Relaxed structures: RhClI2

In RhClI2, a fraction x of the I atoms was replaced by Br. Every composition used one cell of 8 atoms with 4 of these sites, and the atoms and the lattice relaxed.

RhClI2 (C2/m), relaxed in r2SCAN+D3(BJ)-ATM (our DFT code):
{"group": "C2/m", "cell": {"a": 6.701, "b": 11.132, "c": 6.79, "beta": 107.74}, "sites": [["Cl", "4i", 0.1978, 0, 0.2077], ["I", "8j", 0.2425, 0.3254, 0.2308], ["Rh", "4g", 0, 0.1605, 0]]}

RhClI2 (C2/m), relaxed in SCAN+rVV10 (VASP):
{"group": "C2/m", "cell": {"a": 6.659, "b": 11.118, "c": 6.731, "beta": 108.55}, "sites": [["Cl", "4i", 0.2023, 0, 0.2115], ["I", "8j", 0.2446, 0.3254, 0.2321], ["Rh", "4g", 0, 0.1604, 0]]}

RhClI2 (C2/m), relaxed in optB88-vdW (CP2K):
{"group": "C2/m", "cell": {"a": 6.795, "b": 11.259, "c": 6.779, "beta": 107.63}, "sites": [["Cl", "4i", 0.1977, 0, 0.2102], ["I", "8j", 0.241, 0.3273, 0.2367], ["Rh", "4g", 0, 0.1595, 0]]}

Rh2Cl2I3Br (P1), relaxed in rVV10 (our DFT code):
8
Lattice="3.3866 -5.6001 -0.1045 3.284 5.5376 0.0703 -2.0136 0.1179 6.2621" pbc="T T T"
Rh 3.378 -3.799 -0.064
Rh 3.293 3.742 0.058
Br 4.527 -2.035 1.356
Cl 0.917 -0.015 1.403
I 4.426 1.825 1.53
I 0.211 -1.773 4.742
I 0.166 2.06 4.723
Cl 3.724 0.098 4.9

Rh2Cl2I3Br (P1), relaxed in r2SCAN+D3(BJ) (our DFT code):
8
Lattice="3.3417 -5.5291 -0.0876 3.2428 5.4689 0.0539 -1.987 0.0962 6.3335" pbc="T T T"
Rh 3.336 -3.752 -0.053
Rh 3.249 3.697 0.045
Br 4.476 -2.021 1.338
Cl 0.894 -0.012 1.371
I 4.385 1.832 1.503
I 0.197 -1.791 4.846
I 0.156 2.021 4.815
Cl 3.685 0.074 5.001

RhClIBr (C2), relaxed in rVV10 (our DFT code):
{"group": "C2", "cell": {"a": 6.562, "b": 11.003, "c": 6.471, "beta": 106.98}, "sites": [["Br", "4c", 0.2379, 0.3263, 0.2216], ["Cl", "4c", 0.2035, 0.0025, 0.2206], ["I", "4c", 0.2384, 0.6705, 0.2532], ["Rh", "2a", 0, 0.1631, 0], ["Rh", "2a", 0, 0.8381, 0]]}

RhClIBr (C2), relaxed in r2SCAN+D3(BJ) (our DFT code):
{"group": "C2", "cell": {"a": 6.473, "b": 10.862, "c": 6.537, "beta": 106.58}, "sites": [["Br", "4c", 0.2371, 0.325, 0.2148], ["Cl", "4c", 0.2, 0.0024, 0.2131], ["I", "4c", 0.2386, 0.6722, 0.2465], ["Rh", "2a", 0, 0.1629, 0], ["Rh", "2a", 0, 0.8381, 0]]}

RhClIBr (C2), relaxed in r2SCAN+D3(BJ)-ATM (our DFT code):
{"group": "C2", "cell": {"a": 6.481, "b": 10.875, "c": 6.586, "beta": 106.31}, "sites": [["Br", "4c", 0.2362, 0.3247, 0.213], ["Cl", "4c", 0.1985, 0.0023, 0.211], ["I", "4c", 0.2378, 0.6725, 0.2449], ["Rh", "2a", 0, 0.1629, 0], ["Rh", "2a", 0, 0.8381, 0]]}

RhClIBr (C2), relaxed in SCAN+rVV10 (VASP):
{"group": "C2", "cell": {"a": 6.458, "b": 10.846, "c": 6.525, "beta": 106.44}, "sites": [["Br", "4c", 0.2368, 0.325, 0.2153], ["Cl", "4c", 0.1993, 0.0024, 0.214], ["I", "4c", 0.2376, 0.6724, 0.2456], ["Rh", "2a", 0, 0.1626, 0], ["Rh", "2a", 0, 0.8379, 0]]}

RhClIBr (C2), relaxed in optB88-vdW (CP2K):
{"group": "C2", "cell": {"a": 6.561, "b": 10.984, "c": 6.555, "beta": 106.21}, "sites": [["Br", "4c", 0.235, 0.3264, 0.2177], ["Cl", "4c", 0.1993, 0.0023, 0.2144], ["I", "4c", 0.2363, 0.6704, 0.2522], ["Rh", "2a", 0, 0.1626, 0], ["Rh", "2a", 0, 0.8391, 0]]}

Rh2Cl2IBr3 (P1), relaxed in rVV10 (our DFT code):
8
Lattice="3.277 -5.4745 -0.0125 3.1872 5.4205 -0.0261 -1.9565 0.0088 6.0576" pbc="T T T"
Cl 0.926 0.008 1.324
Br 4.377 -1.931 1.381
I 4.302 1.802 1.5
Cl 3.585 -0.024 4.632
Br 0.158 1.891 4.59
Br 0.172 -1.889 4.658
Rh 1.317 -3.685 6.026
Rh 1.237 3.656 6.022

Rh2Cl2IBr3 (P1), relaxed in r2SCAN+D3(BJ) (our DFT code):
8
Lattice="3.228 -5.4004 -0.02 3.1451 5.3504 -0.026 -1.9355 0.0119 6.1263" pbc="T T T"
Br 4.323 -1.916 1.348
Cl 0.908 0.005 1.294
I 4.255 1.794 1.475
Br 0.151 -1.874 4.747
Cl 3.537 -0.016 4.723
Br 0.136 1.887 4.681
Rh 1.291 -3.633 6.09
Rh 1.213 3.612 6.09

RhClBr2 (C2/m), relaxed in rVV10 (our DFT code):
{"group": "C2/m", "cell": {"a": 6.356, "b": 10.774, "c": 6.244, "beta": 108.5}, "sites": [["Br", "8j", 0.2454, 0.3278, 0.2395], ["Cl", "4i", 0.2154, 0, 0.2292], ["Rh", "4g", 0, 0.1638, 0]]}

RhClBr2 (C2/m), relaxed in r2SCAN+D3(BJ) (our DFT code):
{"group": "C2/m", "cell": {"a": 6.263, "b": 10.626, "c": 6.297, "beta": 108.24}, "sites": [["Br", "8j", 0.2456, 0.3266, 0.2332], ["Cl", "4i", 0.2127, 0, 0.2222], ["Rh", "4g", 0, 0.1638, 0]]}

RhClBr2 (C2/m), relaxed in r2SCAN+D3(BJ)-ATM (our DFT code):
{"group": "C2/m", "cell": {"a": 6.271, "b": 10.639, "c": 6.342, "beta": 108.06}, "sites": [["Br", "8j", 0.2451, 0.3263, 0.2316], ["Cl", "4i", 0.2115, 0, 0.2203], ["Rh", "4g", 0, 0.1638, 0]]}

RhClBr2 (C2/m), relaxed in SCAN+rVV10 (VASP):
{"group": "C2/m", "cell": {"a": 6.249, "b": 10.626, "c": 6.269, "beta": 108.43}, "sites": [["Br", "8j", 0.246, 0.3267, 0.2344], ["Cl", "4i", 0.213, 0, 0.2237], ["Rh", "4g", 0, 0.1638, 0]]}
